Relaxed crystal structures

Er3Ni7B2 (P63/mmc), relaxed in r2SCAN:
{"group": "P6_3/mmc", "cell": {"a": 5.004, "c": 14.108}, "sites": [["Er", "2c", "1/3", "2/3", 0.25], ["Er", "4f", "1/3", "2/3", 0.0323], ["Ni", "2a", 0, 0, 0], ["Ni", "12k", 0.1655, 0.331, 0.6484], ["B", "2b", 0, 0, 0.25], ["B", "2d", "1/3", "2/3", 0.75]]}

ErNi2B2 (C2/c), relaxed in r2SCAN:
{"group": "C2/c", "cell": {"a": 8.323, "b": 5.185, "c": 6.807, "beta": 126.87}, "sites": [["Er", "4e", 0, 0.6193, 0.25], ["Ni", "8f", 0.1263, 0.095, 0.2003], ["B", "8f", 0.17, 0.1736, 0.5247]]}

VWNi2B2 (Pmn21), relaxed in r2SCAN:
{"group": "Pmn2_1", "cell": {"a": 3.202, "b": 5.652, "c": 6.513}, "sites": [["W", "2a", 0, 0.7794, 0.67], ["V", "2a", 0, 0.28, 0.8294], ["Ni", "2a", 0, 0.8901, 0.0589], ["Ni", "2a", 0, 0.3986, 0.4435], ["B", "2a", 0, 0.5172, 0.1308], ["B", "2a", 0, 0.0119, 0.3709]]}

W2Ni2B2H (Amm2), no spin, relaxed in r2SCAN:
{"group": "Amm2", "cell": {"a": 3.071, "b": 3.181, "c": 13.223}, "sites": [["W", "2a", 0, 0, 0.401], ["W", "2b", 0.5, 0, 0.5811], ["Ni", "2a", 0, 0, 0.1945], ["Ni", "2b", 0.5, 0, 0.7876], ["B", "2a", 0, 0, 0.0286], ["B", "2b", 0.5, 0, 0.953], ["H", "2a", 0, 0, 0.7309]]}

WNiB (Cmcm), no spin, relaxed in r2SCAN:
{"group": "Cmcm", "cell": {"a": 3.164, "b": 12.936, "c": 3.047}, "sites": [["W", "4c", 0, 0.4059, 0.25], ["Ni", "4c", 0, 0.2052, 0.25], ["B", "4c", 0, 0.0372, 0.25]]}

W3CrNi4B4 (Pmn21), relaxed in r2SCAN:
{"group": "Pmn2_1", "cell": {"a": 6.463, "b": 6.585, "c": 5.653}, "sites": [["Cr", "2a", 0, 0.4215, 0.0285], ["W", "2a", 0, 0.5809, 0.528], ["W", "4b", 0.2507, 0.0781, 0.9724], ["Ni", "2a", 0, 0.8052, 0.1438], ["Ni", "2a", 0, 0.198, 0.6478], ["Ni", "4b", 0.2518, 0.6872, 0.8569], ["B", "2a", 0, 0.8795, 0.7727], ["B", "2a", 0, 0.1204, 0.2674], ["B", "4b", 0.2497, 0.6204, 0.2364]]}

WNiB (Pnma), relaxed in PBEsol:
{"group": "Pnma", "cell": {"a": 5.685, "b": 3.253, "c": 6.584}, "sites": [["W", "4c", 0.0285, 0.25, 0.67], ["Ni", "4c", 0.1457, 0.25, 0.058], ["B", "4c", 0.7704, 0.25, 0.1296]]}

WNiB (C2/m), relaxed in r2SCAN:
{"group": "C2/m", "cell": {"a": 8.249, "b": 3.221, "c": 5.748, "beta": 126.36}, "sites": [["W", "4i", 0.0779, 0, 0.8342], ["Ni", "4i", 0.3155, 0, 0.4098], ["B", "4i", 0.6303, 0, 0.1659]]}

WCoB (C2/m), relaxed in r2SCAN:
{"group": "C2/m", "cell": {"a": 8.255, "b": 3.232, "c": 5.703, "beta": 126.66}, "sites": [["W", "4i", 0.0731, 0, 0.8268], ["Co", "4i", 0.3181, 0, 0.4142], ["B", "4i", 0.6351, 0, 0.1711]]}

WNiB (P-62m), relaxed in r2SCAN:
{"group": "P-62m", "cell": {"a": 5.73, "c": 3.251}, "sites": [["Ni", "3f", 0.249, 0, 0], ["W", "3g", 0.5881, 0, 0.5], ["B", "2c", "1/3", "2/3", 0], ["B", "1b", 0, 0, 0.5]]}

VWNi2B2 (Cm), relaxed in r2SCAN:
{"group": "Cm", "cell": {"a": 8.156, "b": 3.155, "c": 5.699, "beta": 126.25}, "sites": [["W", "2a", 0.0779, 0, 0.8342], ["V", "2a", 0.9235, 0, 0.1656], ["Ni", "2a", 0.3173, 0, 0.4078], ["Ni", "2a", 0.6819, 0, 0.5842], ["B", "2a", 0.6279, 0, 0.1643], ["B", "2a", 0.3704, 0, 0.8425]]}
